Relaxed surfaces of HRu3 (P6322)

Miller indices refer to the conventional cell with roughly a = 4.8 Å, c = 4.3 Å. A slab's termination, or an adsorbate's site, needn't be the most stable one. Unless it was free, the lattice is the bulk crystal's, which may come from another functional.

A (0001) slab (6 H and 18 Ru atoms), relaxed in r2SCAN with the first 8 atoms held:
24
Lattice="4.7694 0 0 -2.3847 4.1304 0 0 0 26.3315" pbc="T T F"
H 2.385 1.377 11.541
Ru 1.565 0 12.624
Ru -0.782 1.355 12.624
Ru 1.602 2.775 12.624
H 0 2.754 13.707
Ru 3.205 0 14.79
Ru 0.782 1.355 14.79
Ru -1.602 2.775 14.79
H 2.385 1.377 7.367
H 0 2.754 7.36
Ru -0.797 1.389 8.391
Ru 1.58 2.746 8.391
Ru -0.783 4.126 8.391
Ru 0.773 1.383 10.446
Ru -1.574 2.769 10.446
Ru 0.8 4.109 10.446
H 2.385 1.377 15.849
Ru -0.77 1.386 16.969
Ru 1.57 2.771 16.969
Ru -0.8 4.104 16.969
Ru 0.786 1.377 19.003
Ru -1.585 2.761 19.003
Ru 0.799 4.122 19.003
H 0 2.754 20.055

A (0001) slab (12 H and 36 Ru atoms), relaxed in r2SCAN:
48
Lattice="4.7694 0 0 0 8.2609 0 0 0 27.4143" pbc="T T F"
H 4.76 2.718 7.307
H 4.757 5.498 7.326
H 2.393 6.904 7.312
Ru 3.971 4.095 8.331
Ru 1.576 5.512 8.335
Ru 3.963 6.892 8.338
Ru 1.594 0.006 8.365
Ru 3.998 1.358 8.364
Ru 1.59 2.737 8.358
Ru 0.772 1.379 10.397
Ru 3.199 2.754 10.397
Ru 0.802 4.096 10.378
Ru 3.162 5.502 10.387
Ru 0.815 6.899 10.386
Ru 3.187 8.231 10.404
H 2.387 1.368 11.525
H 0.001 5.498 11.509
Ru 3.989 1.343 12.577
Ru 1.608 2.77 12.568
Ru 3.947 4.118 12.561
Ru 1.606 5.473 12.554
Ru 3.99 6.899 12.561
Ru 1.561 8.255 12.57
H 0.006 2.744 13.665
H 2.382 6.875 13.654
Ru 0.827 4.124 14.749
Ru 3.168 5.473 14.742
Ru 0.782 1.343 14.765
Ru 3.168 2.769 14.758
Ru 0.78 6.901 14.751
Ru 3.21 8.249 14.759
H 2.387 1.367 15.81
H 0.001 5.499 15.794
Ru 3.996 1.371 16.932
Ru 1.573 2.769 16.933
Ru 3.971 4.1 16.915
Ru 1.616 5.51 16.922
Ru 3.958 6.884 16.922
Ru 1.586 8.226 16.941
Ru 0.812 1.382 18.984
Ru 3.195 2.761 18.981
Ru 0.794 4.136 18.954
Ru 3.16 5.489 18.955
Ru 0.798 6.867 18.961
Ru 3.187 8.225 18.988
H 2.401 1.367 19.993
H 4.765 2.774 20.007
H 2.397 6.848 20.012
